Relaxed point defects in InBaBiWO6 (P21/m)

Each is one defect in a periodic cell, named by the atoms that it adds and removes. Nearby atoms may have rearranged, and its site needn't be the most stable one. Unless it was free, the lattice is the bulk crystal's, which may come from another functional.

N in place of one O atom (Ba8Bi8In8NO47W8, charge -1), loosely relaxed in r2SCAN:
80
Lattice="-5.5486 6.0523 7.9423 5.5486 6.0523 -7.9423 -12.4196 0 -0.9269" pbc="T T T"
O -3.385 5.93 -6.451
W -5.004 4.537 -6.418
O -6.211 5.901 -6.346
W 1.223 4.572 -5.953
O 2.812 5.849 -5.969
O -0.01 5.896 -5.878
Ba -8.198 4.541 -4.802
O -8.384 7.535 -4.823
O -4.717 4.562 -4.524
Ba -4.886 7.55 -4.502
O -2.158 7.559 -4.355
Ba -1.972 4.537 -4.345
Ba 1.329 7.561 -4.074
O 1.498 4.536 -4.039
O -6.87 2.856 -2.988
O -6.884 6.221 -2.984
O -6.883 8.918 -3.009
O -9.708 2.867 -2.892
O -9.706 6.196 -2.873
W -8.087 7.572 -2.906
O -9.704 8.934 -2.906
Bi -11.111 4.531 -2.611
Bi -11.117 10.578 -2.627
O -0.66 2.87 -2.514
O -0.654 6.215 -2.532
W -1.858 7.566 -2.451
O -0.659 8.918 -2.538
O -3.506 2.881 -2.441
O -3.48 6.18 -2.42
O -3.487 8.926 -2.426
Bi -4.906 4.532 -2.151
Bi -4.905 10.58 -2.203
In -10.625 1.513 -1.026
O -8.372 1.479 -1.014
In -10.598 7.497 -0.955
O -8.342 7.594 -1.018
In -4.395 1.499 -0.555
O -2.151 1.514 -0.575
O -2.124 7.559 -0.555
In -4.377 7.581 -0.524
O -10.268 4.549 -0.402
O -10.283 10.608 -0.382
In -8.025 10.607 -0.384
In -8.029 4.617 -0.291
O -4.055 4.522 0.077
In -1.795 4.522 0.09
O -4.076 10.574 0.082
In -1.809 10.647 0.13
Bi -13.598 1.574 0.854
Bi -7.527 1.526 1.23
Bi -7.459 7.613 1.253
N -11.878 3.118 1.534
O -8.935 3.167 1.497
W -10.671 4.409 1.505
O -8.812 5.971 1.461
O -8.945 9.248 1.494
O -11.783 5.879 1.599
O -11.764 9.248 1.601
Bi -1.284 7.555 1.704
O -2.72 5.922 1.946
O -2.695 3.194 1.967
W -4.333 4.533 1.982
O -5.532 5.893 2.042
O -2.707 9.187 1.962
O -5.537 3.184 2.055
O -5.515 9.243 2.089
Ba -13.749 4.571 3.144
O -13.917 7.551 3.135
O -10.27 4.511 3.416
Ba -10.434 7.501 3.36
Ba -7.547 4.55 3.571
O -7.701 7.596 3.583
O -4.059 4.542 3.881
Ba -4.233 7.576 3.872
O -12.421 6.21 4.969
W -13.622 7.565 5.036
O -15.258 6.179 5.052
O -6.214 6.212 5.4
O -9.044 6.182 5.489
W -7.409 7.569 5.494

N in place of one O atom (Ba8Bi8In8NO47W8, charge +1), loosely relaxed in r2SCAN:
80
Lattice="-5.5486 6.0523 7.9423 5.5486 6.0523 -7.9423 -12.4196 0 -0.9269" pbc="T T T"
O -6.052 5.856 -6.883
O -3.407 6.137 -6.781
O 2.817 5.915 -6.024
W 1.207 4.538 -5.927
O -0.022 5.877 -5.92
O -8.21 7.563 -4.916
Ba -8.149 4.635 -4.848
O -4.751 4.803 -4.67
Ba -4.971 7.544 -4.46
O -2.202 7.497 -4.359
Ba -1.994 4.565 -4.294
O 1.494 4.628 -4.076
Ba 1.338 7.573 -3.999
O -6.876 2.826 -3.114
O -9.623 3.037 -3.089
O -9.598 9.04 -3.09
O -9.662 6.25 -2.995
O -6.872 8.928 -2.965
O -6.92 6.244 -2.94
W -8.129 7.605 -2.863
Bi -11.034 4.58 -2.593
O -0.691 8.931 -2.58
O -3.625 2.841 -2.524
O -0.767 2.873 -2.548
O -0.681 6.241 -2.489
O -3.492 8.929 -2.468
W -1.885 7.581 -2.438
Bi -11.09 10.497 -2.442
O -3.468 6.192 -2.308
Bi -4.941 4.548 -2.07
Bi -4.924 10.48 -2.003
O -8.364 7.699 -1.013
O -8.362 1.995 -0.933
In -4.489 1.511 -0.6
O -2.266 1.606 -0.567
O -9.976 4.776 -0.597
In -7.811 4.349 -0.545
In -10.526 7.123 -0.493
O -2.107 7.696 -0.515
O -10.113 10.305 -0.454
In -4.37 7.453 -0.394
In -7.882 10.396 -0.437
In -10.24 1.124 -0.241
In -1.853 4.467 0.01
O -4.14 4.414 0.069
O -4.042 10.526 0.079
In -1.788 10.599 0.105
N -11.212 2.711 0.853
Bi -7.283 1.581 1.322
W -10.455 4.304 1.31
O -11.873 5.481 1.313
Bi -7.481 7.488 1.329
O -8.564 3.447 1.418
O -9.188 6.204 1.403
W -10.493 10.448 1.481
Bi -1.386 7.538 1.632
O -8.885 9.344 1.589
Bi -1.339 1.559 1.737
O -2.903 6.025 1.739
O -11.746 9.186 1.664
O -2.71 3.247 2.024
W -4.359 4.573 2.031
O -5.665 5.854 2.017
O -2.697 9.228 2.015
O -5.523 9.224 2.114
O -5.514 3.175 2.195
O -10.407 4.308 3.205
Ba -13.653 4.538 3.153
O -14.094 7.261 3.285
Ba -10.551 7.332 3.454
O -7.779 7.483 3.581
Ba -7.596 4.549 3.661
O -3.995 4.76 3.857
Ba -4.314 7.557 3.989
W -13.733 7.67 5.092
O -12.686 6.194 5.246
O -9.152 6.16 5.539
O -6.315 6.213 5.501
W -7.499 7.566 5.509
O -15.613 6.449 5.689

N in place of one O atom (Ba8Bi8In8NO47W8, charge +3), relaxed in r2SCAN:
80
Lattice="-5.5486 6.0523 7.9423 5.5486 6.0523 -7.9423 -12.4196 0 -0.9269" pbc="T T T"
O -6.159 5.833 -6.758
O -3.563 5.901 -6.687
O 2.946 5.942 -5.996
W 1.223 4.538 -5.944
O 0.121 5.947 -5.815
Ba -8.135 4.583 -4.894
O -7.971 7.347 -4.715
O -4.849 4.676 -4.553
Ba -4.932 7.565 -4.573
Ba -1.999 4.651 -4.454
O -2.246 7.643 -4.301
O 1.586 4.362 -4.118
Ba 1.321 7.633 -3.949
O -6.695 2.854 -3.028
O -9.846 6.182 -2.967
W -8.108 7.571 -2.883
O -9.432 8.823 -2.894
W -8.029 1.693 -2.774
O -6.687 8.628 -2.722
Bi -11.142 4.503 -2.618
O -7.122 5.8 -2.595
O -0.692 6.223 -2.557
O -0.832 2.842 -2.495
O -9.227 3.368 -2.461
W -1.909 7.586 -2.495
O -0.751 8.953 -2.465
O -3.628 2.777 -2.433
O -3.497 6.146 -2.436
Bi -4.984 4.604 -2.332
O -3.523 8.88 -2.255
Bi -4.856 10.576 -2.004
Bi 0.803 10.76 -1.359
In -8.324 4.882 -1.108
In -10.735 7.466 -0.966
O -8.287 1.335 -0.936
O -8.485 7.226 -0.905
O -10.361 5.132 -0.559
In -4.467 7.503 -0.553
O -2.29 1.454 -0.501
In -4.352 2.008 -0.452
O -2.175 7.338 -0.492
O -10.283 10.231 -0.429
In -7.98 10.787 -0.385
In -1.829 4.758 -0.188
In -10.286 1.134 -0.12
O -4.018 10.705 0.047
O -3.993 4.194 0.134
In -1.842 10.773 0.173
O -7.845 3.829 0.599
N -10.944 2.846 0.891
Bi -6.962 1.902 0.959
Bi -7.617 7.535 1.167
W -10.524 4.558 1.365
W -10.556 10.436 1.439
Bi -1.344 7.546 1.517
Bi -1.365 1.635 1.587
O -12.043 5.49 1.586
O -9.133 6.027 1.586
O -11.825 9.16 1.649
O -8.983 9.224 1.62
O -2.61 9.302 1.776
O -2.771 5.86 1.895
W -4.285 4.587 2.048
O -5.551 5.862 1.952
O -5.545 9.283 1.965
O -5.486 3.15 2.168
O -2.727 3.07 2.267
O -10.181 4.212 3.178
Ba -13.853 4.605 3.276
Ba -10.493 7.433 3.437
Ba -7.528 4.549 3.492
O -14.365 7.516 3.541
O -7.719 7.533 3.585
O -4.088 4.679 3.908
Ba -4.481 7.534 3.915
O -12.564 6.242 4.996
O -9.083 6.118 5.42
W -7.551 7.526 5.446
O -6.345 6.151 5.465
O -16.24 6.633 5.87

N in place of one O atom (Ba8Bi8In8NO47W8, atomic moments summing to 0.7 μB), loosely relaxed in r2SCAN:
80
Lattice="-5.5486 6.0523 7.9423 5.5486 6.0523 -7.9423 -12.4196 0 -0.9269" pbc="T T T"
O -3.385 5.854 -6.521
W -4.98 4.529 -6.436
O -6.177 5.878 -6.399
W 1.239 4.521 -5.961
O 0.022 5.871 -5.976
O 2.831 5.888 -6.024
Ba -8.2 4.566 -4.833
O -8.334 7.469 -4.801
O -4.682 4.594 -4.506
Ba -4.924 7.578 -4.549
N -2.08 7.449 -4.35
Ba -1.932 4.519 -4.336
O 1.433 4.648 -4.024
Ba 1.29 7.507 -4.031
O -6.892 2.877 -3.089
O -9.72 2.909 -2.983
O -6.909 8.936 -3.021
O -6.843 6.234 -2.907
W -8.084 7.56 -2.907
O -9.726 8.925 -2.948
O -9.669 6.187 -2.839
Bi -11.112 10.605 -2.656
Bi -11.111 4.565 -2.649
W -1.909 7.636 -2.572
O -0.648 8.947 -2.514
O -3.531 2.802 -2.428
O -0.719 2.879 -2.433
O -3.514 8.844 -2.398
O -0.734 6.18 -2.256
Bi -5.002 4.521 -2.25
O -3.382 5.974 -2.217
Bi -4.943 10.646 -2.244
In -10.612 1.572 -1.007
O -8.362 1.76 -1.04
In -10.641 7.667 -0.999
O -8.381 7.704 -1.001
O -2.196 1.357 -0.518
In -7.992 4.206 -0.478
In -4.413 1.789 -0.418
O -10.241 4.414 -0.385
In -2.137 5.272 -0.442
O -2.234 7.519 -0.404
In -4.436 7.91 -0.404
O -10.288 10.407 -0.383
In -8.01 10.475 -0.412
In -1.833 10.916 -0.139
O -4.041 4.269 0.066
O -4.038 10.397 0.087
Bi -7.522 7.5 1.18
Bi -7.463 1.432 1.318
O -8.884 3.141 1.529
W -10.515 4.53 1.494
O -8.969 5.902 1.534
O -8.9 9.177 1.542
O -11.731 3.167 1.593
O -11.726 5.865 1.557
Bi -1.328 1.567 1.711
Bi -1.319 7.667 1.675
O -11.736 9.235 1.67
O -2.622 5.825 1.767
O -5.461 5.86 1.949
W -4.276 4.489 1.98
O -2.799 3.048 2.144
O -5.524 3.177 2.123
O -5.534 9.231 2.09
O -2.791 9.169 2.144
Ba -13.699 4.556 3.073
O -13.958 7.43 3.152
O -10.272 4.49 3.437
Ba -10.421 7.544 3.394
Ba -7.494 4.581 3.546
O -7.66 7.535 3.607
O -4.001 4.693 3.875
Ba -4.27 7.553 3.888
O -12.377 6.231 5.023
W -13.626 7.555 5.012
O -15.195 6.184 5.177
O -8.953 6.065 5.474
O -6.198 6.23 5.456
W -7.448 7.56 5.5

N in place of one O atom (Ba8Bi8In8NO47W8, charge +2, atomic moments summing to 0.7 μB), loosely relaxed in r2SCAN:
80
Lattice="-5.5486 6.0523 7.9423 5.5486 6.0523 -7.9423 -12.4196 0 -0.9269" pbc="T T T"
O -6.151 5.832 -6.772
O -3.51 6.238 -6.59
W -4.943 4.411 -6.429
O 2.795 5.932 -5.99
W 1.236 4.573 -5.902
O -0.023 5.879 -5.916
Ba -8.102 4.627 -4.856
O -8.322 7.538 -4.845
O -4.805 4.758 -4.627
Ba -4.941 7.522 -4.423
O -2.166 7.498 -4.354
Ba -1.993 4.574 -4.273
O 1.507 4.692 -4.035
Ba 1.305 7.58 -3.959
O -9.575 3.063 -3.17
O -6.871 2.766 -3.101
O -9.563 9.151 -3.075
O -6.859 8.922 -2.962
O -7.022 6.236 -2.885
W -8.15 7.653 -2.893
O -9.827 6.376 -2.762
Bi -11.057 4.519 -2.639
O -0.67 8.958 -2.586
O -3.62 2.837 -2.508
O -0.764 2.863 -2.546
O -3.45 8.976 -2.539
Bi -11.099 10.575 -2.527
O -0.678 6.262 -2.441
W -1.876 7.614 -2.404
O -3.443 6.209 -2.276
Bi -4.932 4.54 -2.078
Bi -4.878 10.456 -1.924
O -8.403 1.913 -0.972
O -8.376 7.856 -0.979
In -4.499 1.511 -0.601
O -2.243 1.624 -0.551
In -7.747 4.209 -0.591
O -9.9 4.692 -0.646
In -7.903 10.247 -0.567
O -2.087 7.813 -0.508
O -10.109 10.642 -0.469
In -10.257 6.875 -0.447
In -10.25 0.962 -0.269
In -4.304 7.294 -0.215
In -1.844 4.43 -0.044
O -4.147 4.432 0.06
O -4.004 10.527 0.109
In -1.745 10.489 0.093
N -11.26 2.628 0.796
O -11.765 5.517 1.095
W -10.45 4.175 1.245
O -9.103 6.252 1.347
Bi -7.317 1.508 1.369
O -8.604 3.42 1.393
Bi -7.378 7.53 1.351
O -8.89 9.408 1.533
O -3.007 6.149 1.643
O -11.689 9.137 1.596
Bi -1.37 1.53 1.694
Bi -1.384 7.539 1.717
O -2.712 3.289 2.005
W -4.365 4.551 2.021
O -5.695 5.835 2.005
O -2.659 9.254 2.052
O -5.513 3.167 2.199
O -5.477 9.243 2.158
O -10.51 4.288 3.111
Ba -13.581 4.531 3.091
O -14.051 7.251 3.186
Ba -10.546 7.302 3.434
Ba -7.613 4.544 3.629
O -7.776 7.508 3.577
O -3.965 4.793 3.83
Ba -4.309 7.55 3.972
W -13.759 7.633 5.059
O -12.762 6.128 5.195
O -9.132 6.156 5.53
O -6.318 6.203 5.485
O -15.669 6.533 5.543
W -7.499 7.554 5.512
